Relaxed surfaces of FeNi3Co3B3 (P63mc)

Miller indices refer to the conventional cell with roughly a = 7.0 Å, c = 4.3 Å. A slab's termination, or an adsorbate's site, needn't be the most stable one. Unless it was free, the lattice is the bulk crystal's, which may come from another functional.

A (10-10) slab (12 B, 12 Co, 4 Fe and 12 Ni atoms, net moment 28.1 μB), relaxed in r2SCAN:
40
Lattice="4.3776 0 0 0 6.918 0 0 0 25.1627" pbc="T T F"
Co 2.271 0 7.277
Ni 3.531 2.135 7.434
Ni 3.531 4.783 7.434
B 1.053 1.581 7.634
B 1.053 5.337 7.634
Ni 1.305 3.459 8.127
Fe 4.36 0 8.469
B 3.202 3.459 8.819
Co 2.202 1.313 9.342
Co 2.202 5.605 9.342
Co 0.021 2.127 9.846
Co 0.021 4.791 9.846
B 0.972 0 10.299
Fe 2.157 3.459 10.583
Ni 3.529 0 11.071
B 3.182 1.947 11.46
B 3.182 4.971 11.46
Ni 1.339 1.283 11.834
Ni 1.339 5.635 11.834
Co 0.024 3.459 12.102
Co 2.213 3.459 13.06
Ni 3.528 1.283 13.329
Ni 3.528 5.635 13.329
B 0.993 1.947 13.703
B 0.993 4.971 13.703
Ni 1.341 0 14.092
Fe 4.346 3.459 14.58
B 3.161 0 14.863
Co 2.21 2.127 15.316
Co 2.21 4.791 15.316
Co 0.013 1.313 15.821
Co 0.013 5.605 15.821
B 1.013 3.459 16.343
Fe 2.171 0 16.693
Ni 3.494 3.459 17.036
B 3.241 1.581 17.529
B 3.241 5.337 17.529
Ni 1.342 2.135 17.729
Ni 1.342 4.783 17.729
Co 0.082 0 17.886

A (0001) slab (18 B, 18 Co, 6 Fe and 18 Ni atoms, net moment 39.5 μB), relaxed in r2SCAN with the first 20 atoms held:
60
Lattice="6.918 0 0 -3.459 5.9911 0 0 0 26.294" pbc="T T F"
B 0 2.255 11.448
B -1.506 4.864 11.448
B 1.506 4.864 11.448
Ni 1.288 0.744 11.795
Ni 5.63 0.744 11.795
Ni 3.459 4.503 11.795
Fe 3.459 1.997 12.604
Co -1.314 3.235 12.658
Co 1.314 3.235 12.658
Co 0 5.511 12.658
B 1.953 1.128 13.636
B 4.965 1.128 13.636
B 3.459 3.736 13.636
Ni 0 1.488 13.984
Ni -2.171 5.247 13.984
Ni 2.171 5.247 13.984
Co 3.459 0.48 14.846
Co 2.145 2.756 14.846
Co 4.773 2.756 14.846
Fe 0 3.994 14.793
B 0 2.13 7.364
B -1.614 4.926 7.364
B 1.614 4.926 7.364
Ni 1.353 0.781 7.457
Ni 5.565 0.781 7.457
Ni 3.459 4.429 7.457
Fe 3.459 1.997 8.234
Co -1.293 3.248 8.242
Co 1.293 3.248 8.242
Co 0 5.487 8.242
B 1.958 1.13 9.258
B 4.96 1.13 9.258
B 3.459 3.73 9.258
Ni 0 1.479 9.63
Ni -2.178 5.252 9.63
Ni 2.178 5.252 9.63
Fe 0 3.994 10.385
Co 3.459 0.471 10.459
Co 2.137 2.76 10.459
Co 4.781 2.76 10.459
B 0 2.243 15.83
B -1.517 4.87 15.83
B 1.517 4.87 15.83
Ni 1.303 0.753 16.174
Ni 5.615 0.753 16.174
Ni 3.459 4.486 16.174
Fe 3.459 1.997 16.929
Co -1.287 3.251 17.052
Co 1.287 3.251 17.052
Co 0 5.481 17.052
B 1.94 1.12 18.064
B 4.978 1.12 18.064
B 3.459 3.751 18.064
Ni 0 1.505 18.257
Ni -2.156 5.239 18.257
Ni 2.156 5.239 18.257
Fe 0 3.994 19.024
Co 3.459 0.552 19.173
Co 2.207 2.72 19.173
Co 4.711 2.72 19.173

A (10-11) slab (18 B, 18 Co, 6 Fe and 18 Ni atoms, net moment 41.5 μB), relaxed in r2SCAN with the first 20 atoms held:
60
Lattice="6.918 0 0 3.459 7.42 0 0 0 23.7998" pbc="T T F"
B 6.918 2.413 10.605
Co 3.459 0.402 10.862
Ni 4.747 6.325 10.887
Ni 9.089 6.325 10.887
Co 5.604 3.918 11.003
Co 8.232 3.918 11.003
B 3.459 4.9 11.498
Fe 3.459 2.886 11.69
Ni 1.288 1.397 11.777
Ni 5.63 1.397 11.777
Fe 6.918 5.79 12.28
B 5.412 7.101 12.6
B 8.424 7.101 12.6
B 1.953 2.793 13.037
B 4.965 2.793 13.037
Ni 6.918 3.289 13.105
Co 4.773 4.822 13.054
Co 9.063 4.822 13.054
Ni 3.459 7.016 13.093
Co 3.459 0.918 13.195
Co 6.918 5.147 7.412
B 3.459 7.416 7.388
Co 1.38 1.367 7.521
Co 5.537 1.367 7.521
Ni 2.196 3.743 7.456
Ni 4.722 3.743 7.456
B 3.459 2.242 7.731
Fe 3.459 0.27 8.139
Ni 4.764 6.251 8.204
Ni 9.072 6.251 8.204
Fe 6.918 3.164 8.713
B 5.38 4.513 9.079
B 8.455 4.513 9.079
B 1.965 0.202 9.484
B 4.953 0.202 9.484
Co 2.188 2.24 9.515
Co 4.73 2.24 9.515
Ni 6.918 0.702 9.567
Ni 3.459 4.488 9.587
Co 6.918 5.733 9.665
B 6.918 4.957 14.161
Ni 1.353 1.467 14.377
Ni 5.565 1.467 14.377
Co 3.459 2.98 14.42
Co 5.612 6.485 14.539
Co 8.224 6.485 14.539
B 6.918 0.133 15.058
Fe 3.459 5.507 15.247
Ni 5.639 3.97 15.41
Ni 8.197 3.97 15.41
Fe 3.459 0.908 15.812
B 1.978 2.222 16.155
B 4.94 2.222 16.155
Ni 6.918 2.082 16.299
B 5.025 5.478 16.438
B 8.811 5.478 16.438
Co 1.33 0.069 16.557
Co 5.588 0.069 16.557
Ni 6.918 5.953 16.553
Co 3.459 3.614 16.696

A (10-12) slab (30 B, 30 Co, 10 Fe and 30 Ni atoms, net moment 68 μB), relaxed in r2SCAN with the first 40 atoms held:
100
Lattice="6.918 0 0 0 12.7569 0 0 0 24.4387" pbc="T T F"
B 1.506 4.912 10.287
B 5.412 4.912 10.287
Fe 0 8.244 10.301
Ni 1.288 11.771 10.482
Ni 5.63 11.771 10.482
Ni 3.459 4.693 10.737
B 0 10.232 10.674
Co 3.459 0.459 10.872
B 0 2.462 11.182
Co 0 5.936 11.201
B 1.506 7.782 11.569
B 5.412 7.782 11.569
Fe 3.459 10.871 11.671
Ni 3.459 8.239 11.772
Ni 1.288 1.162 12.027
Ni 5.63 1.162 12.027
Co 1.314 3.798 11.982
Co 5.604 3.798 11.982
Co 1.314 9.726 12.147
Co 5.604 9.726 12.147
B 1.953 12.042 12.343
B 4.965 12.042 12.343
Fe 3.459 2.617 12.356
Ni 2.171 6.143 12.537
Ni 4.747 6.143 12.537
B 3.459 4.604 12.729
Ni 0 11.823 12.793
Co 0 7.589 12.928
B 3.459 9.592 13.238
Co 3.459 0.309 13.257
B 1.953 2.154 13.625
B 4.965 2.154 13.625
Fe 0 5.244 13.727
Ni 0 2.612 13.828
Co 2.145 10.928 14.038
Co 4.773 10.928 14.038
Ni 2.171 8.292 14.083
Ni 4.747 8.292 14.083
Co 2.145 4.099 14.203
Co 4.773 4.099 14.203
B 0 0.987 7.407
Fe 3.459 9.447 7.56
Ni 3.459 6.82 7.695
B 1.599 6.364 7.773
B 5.319 6.364 7.773
Co 1.352 2.282 7.925
Co 5.566 2.282 7.925
Ni 1.273 12.403 7.977
Ni 5.645 12.403 7.977
Co 1.293 8.283 8.055
Co 5.625 8.283 8.055
Fe 3.459 1.071 8.209
B 1.893 10.518 8.21
B 5.025 10.518 8.21
B 3.459 3.088 8.409
Ni 2.193 4.646 8.463
Ni 4.725 4.646 8.463
Ni 0 10.369 8.703
Co 0 6.056 8.771
Co 3.459 11.551 9.028
B 3.459 8.131 9.093
B 1.968 0.648 9.496
B 4.95 0.648 9.496
Fe 0 3.741 9.599
Ni 0 1.105 9.743
Co 2.135 9.432 9.929
Co 4.783 9.432 9.929
Ni 2.18 6.796 9.98
Ni 4.738 6.796 9.98
Co 2.183 2.608 10.067
Co 4.735 2.608 10.067
B 1.496 6.438 14.442
B 5.422 6.438 14.442
Fe 0 9.748 14.399
Ni 1.347 0.489 14.526
Ni 5.571 0.489 14.526
Ni 3.459 6.12 14.745
B 0 11.767 14.822
Co 3.459 1.931 14.978
B 0 3.936 15.386
Co 0 7.453 15.386
Fe 3.459 12.222 15.719
B 1.527 9.288 15.761
B 5.391 9.288 15.761
Ni 3.459 9.701 15.751
Ni 1.326 2.576 16.021
Ni 5.592 2.576 16.021
Co 1.324 5.309 16.112
Co 5.594 5.309 16.112
Co 1.282 11.289 16.281
Co 5.636 11.289 16.281
Fe 3.459 3.947 16.37
Ni 2.258 7.518 16.357
Ni 4.66 7.518 16.357
Ni 0 0.563 16.535
B 1.95 0.652 16.465
B 4.968 0.652 16.465
B 3.459 5.973 16.73
Co 0 9.226 16.947
Co 3.459 1.634 17.302
